Relaxed crystal structures

Cs2AgAuBr6 (Fm-3m), relaxed in r2SCAN+rVV10:
{"group": "Fm-3m", "cell": {"a": 10.738}, "sites": [["Cs", "8c", 0.25, 0.25, 0.25], ["Ag", "4a", 0, 0, 0], ["Au", "4b", 0.5, 0.5, 0.5], ["Br", "24e", 0.2521, 0, 0]]}

CsK4Br5 (I4/m), relaxed in r2SCAN+rVV10:
{"group": "I4/m", "cell": {"a": 10.564, "c": 6.742}, "sites": [["Cs", "2a", 0, 0, 0], ["K", "8h", 0.1984, 0.3942, 0], ["Br", "2b", 0, 0, 0.5], ["Br", "8h", 0.3156, 0.1073, 0]]}

CsK4Br5 (I4/mmm), relaxed in r2SCAN+rVV10:
{"group": "I4/mmm", "cell": {"a": 4.767, "c": 33.411}, "sites": [["Cs", "2a", 0, 0, 0], ["K", "4e", 0, 0, 0.202], ["K", "4e", 0, 0, 0.3972], ["Br", "2b", 0, 0, 0.5], ["Br", "4e", 0, 0, 0.1055], ["Br", "4e", 0, 0, 0.2994]]}

CsIn4Br5 (I4), relaxed in r2SCAN+rVV10:
{"group": "I4", "cell": {"a": 10.484, "c": 6.757}, "sites": [["Cs", "2a", 0, 0, 0.01], ["In", "8c", 0.2029, 0.4004, -0.0631], ["Br", "2a", 0, 0, 0.514], ["Br", "8c", 0.3235, 0.0911, -0.1018]]}

InBr (Fm-3m), relaxed in r2SCAN+rVV10:
{"group": "Fm-3m", "cell": {"a": 6.55}, "sites": [["In", "4a", 0, 0, 0], ["Br", "4b", 0.5, 0.5, 0.5]]}

CsK4Br5 (Immm), relaxed in r2SCAN+rVV10:
{"group": "Immm", "cell": {"a": 4.691, "b": 6.746, "c": 23.737}, "sites": [["Cs", "2a", 0, 0, 0], ["K", "4i", 0, 0, 0.2056], ["K", "4i", 0, 0, 0.398], ["Br", "2d", 0.5, 0, 0.5], ["Br", "4j", 0.5, 0, 0.1116], ["Br", "4j", 0.5, 0, 0.302]]}

CsRb2NaBr4 (Pmm2), relaxed in r2SCAN+rVV10:
{"group": "Pmm2", "cell": {"a": 4.621, "b": 9.664, "c": 6.912}, "sites": [["Cs", "1a", 0, 0, 0], ["Na", "1b", 0, 0.5, 0.0321], ["Rb", "2h", 0.5, 0.2583, 0.5002], ["Br", "2h", 0.5, 0.2902, -0.0027], ["Br", "1a", 0, 0, 0.4999], ["Br", "1b", 0, 0.5, 0.4612]]}

CsNa4Br5 (I4mm), relaxed in r2SCAN+rVV10:
{"group": "I4mm", "cell": {"a": 4.265, "c": 34.137}, "sites": [["Cs", "2a", 0, 0, 0], ["Br", "2a", 0, 0, 0.1086], ["Na", "2a", 0, 0, 0.2026], ["Br", "2a", 0, 0, 0.285], ["Na", "2a", 0, 0, 0.3754], ["Br", "2a", 0, 0, 0.459], ["Na", "2a", 0, 0, 0.6179], ["Br", "2a", 0, 0, 0.6991], ["Na", "2a", 0, 0, 0.7908], ["Br", "2a", 0, 0, 0.873]]}

CsK4Br5 (Immm), relaxed in r2SCAN:
{"group": "Immm", "cell": {"a": 4.746, "b": 6.823, "c": 23.984}, "sites": [["Cs", "2a", 0, 0, 0], ["K", "4i", 0, 0, 0.2052], ["K", "4i", 0, 0, 0.3975], ["Br", "2d", 0.5, 0, 0.5], ["Br", "4j", 0.5, 0, 0.1115], ["Br", "4j", 0.5, 0, 0.3017]]}
